Relaxed crystal structures

U2ScRh5B2 (P4/mbm), relaxed in r2SCAN:
{"group": "P4/mbm", "cell": {"a": 9.744, "c": 3.215}, "sites": [["Sc", "2a", 0, 0, 0], ["U", "4g", 0.1803, 0.6803, 0], ["Rh", "2c", 0, 0.5, 0.5], ["Rh", "8j", 0.0701, 0.2289, 0.5], ["B", "4g", 0.3813, 0.8813, 0]]}

USc2Rh5B2 (P4/mbm), relaxed in r2SCAN:
{"group": "P4/mbm", "cell": {"a": 9.392, "c": 3.299}, "sites": [["U", "2a", 0, 0, 0], ["Sc", "4g", 0.1697, 0.6697, 0], ["Rh", "2c", 0, 0.5, 0.5], ["Rh", "8j", 0.0732, 0.2238, 0.5], ["B", "4g", 0.3783, 0.8783, 0]]}

Ti2MnRh5B2 (P4/mbm), relaxed in r2SCAN:
{"group": "P4/mbm", "cell": {"a": 9.175, "c": 3.015}, "sites": [["Mn", "2a", 0, 0, 0], ["Ti", "4g", 0.1762, 0.6762, 0], ["Rh", "2c", 0, 0.5, 0.5], ["Rh", "8j", 0.0718, 0.2173, 0.5], ["B", "4g", 0.375, 0.875, 0]]}

Ti2MnRh5B2 (P4/mbm), relaxed in PBEsol:
{"group": "P4/mbm", "cell": {"a": 9.006, "c": 3.058}, "sites": [["Mn", "2a", 0, 0, 0], ["Ti", "4g", 0.1755, 0.6755, 0], ["Rh", "2c", 0, 0.5, 0.5], ["Rh", "8j", 0.0728, 0.2152, 0.5], ["B", "4g", 0.3745, 0.8745, 0]]}

Mn2Rh5AlB2 (P4/mbm), relaxed in r2SCAN:
{"group": "P4/mbm", "cell": {"a": 9.271, "c": 2.891}, "sites": [["Al", "2a", 0, 0, 0], ["Mn", "4g", 0.1771, 0.6771, 0], ["Rh", "2c", 0, 0.5, 0.5], ["Rh", "8j", 0.0702, 0.2143, 0.5], ["B", "4g", 0.3733, 0.8733, 0]]}

Mn2Rh4PtAlB2 (P4/mbm), relaxed in r2SCAN:
{"group": "P4/mbm", "cell": {"a": 9.306, "c": 2.918}, "sites": [["Al", "2a", 0, 0, 0], ["Mn", "4g", 0.1797, 0.6797, 0], ["Pt", "2c", 0, 0.5, 0.5], ["Rh", "8j", 0.069, 0.2144, 0.5], ["B", "4g", 0.3687, 0.8687, 0]]}

Mn2Rh4PtAlB2 (P4/mbm), no spin, relaxed in r2SCAN:
{"group": "P4/mbm", "cell": {"a": 9.406, "c": 2.701}, "sites": [["Al", "2a", 0, 0, 0], ["Mn", "4g", 0.2117, 0.7117, 0], ["Pt", "2c", 0, 0.5, 0.5], ["Rh", "8j", 0.0195, 0.2193, 0.5], ["B", "4g", 0.3624, 0.8624, 0]]}

Mn2Rh4PtAlB2 (Pmc21), relaxed in r2SCAN:
{"group": "Pmc2_1", "cell": {"a": 2.899, "b": 9.356, "c": 9.311}, "sites": [["Al", "2a", 0, 0.7479, 0], ["Mn", "2a", 0, 0.9204, 0.6817], ["Mn", "2a", 0, 0.5661, 0.3309], ["B", "2a", 0, 0.1223, 0.8887], ["B", "2a", 0, 0.3796, 0.1315], ["Rh", "2b", 0.5, 0.747, 0.5022], ["Pt", "2b", 0.5, 0.8225, 0.217], ["Rh", "2b", 0.5, 0.6801, 0.7888], ["Rh", "2b", 0.5, 0.5374, 0.0768], ["Rh", "2b", 0.5, 0.9638, 0.9334]]}

Mn2Rh4PtAlB2 (P2/m), relaxed in r2SCAN:
{"group": "P2/m", "cell": {"a": 9.335, "b": 2.903, "c": 9.314, "beta": 89.99}, "sites": [["Al", "1a", 0, 0, 0], ["Al", "1g", 0.5, 0, 0.5], ["Rh", "1f", 0, 0.5, 0.5], ["Rh", "1e", 0.5, 0.5, 0], ["Mn", "2m", 0.1843, 0, 0.673], ["Mn", "2m", 0.33, 0, 0.178], ["B", "2m", 0.3739, 0, 0.8736], ["B", "2m", 0.1308, 0, 0.3833], ["Pt", "2n", 0.0722, 0.5, 0.2139], ["Rh", "2n", 0.7862, 0.5, 0.0718], ["Rh", "2n", 0.4304, 0.5, 0.7148], ["Rh", "2n", 0.7125, 0.5, 0.5721]]}
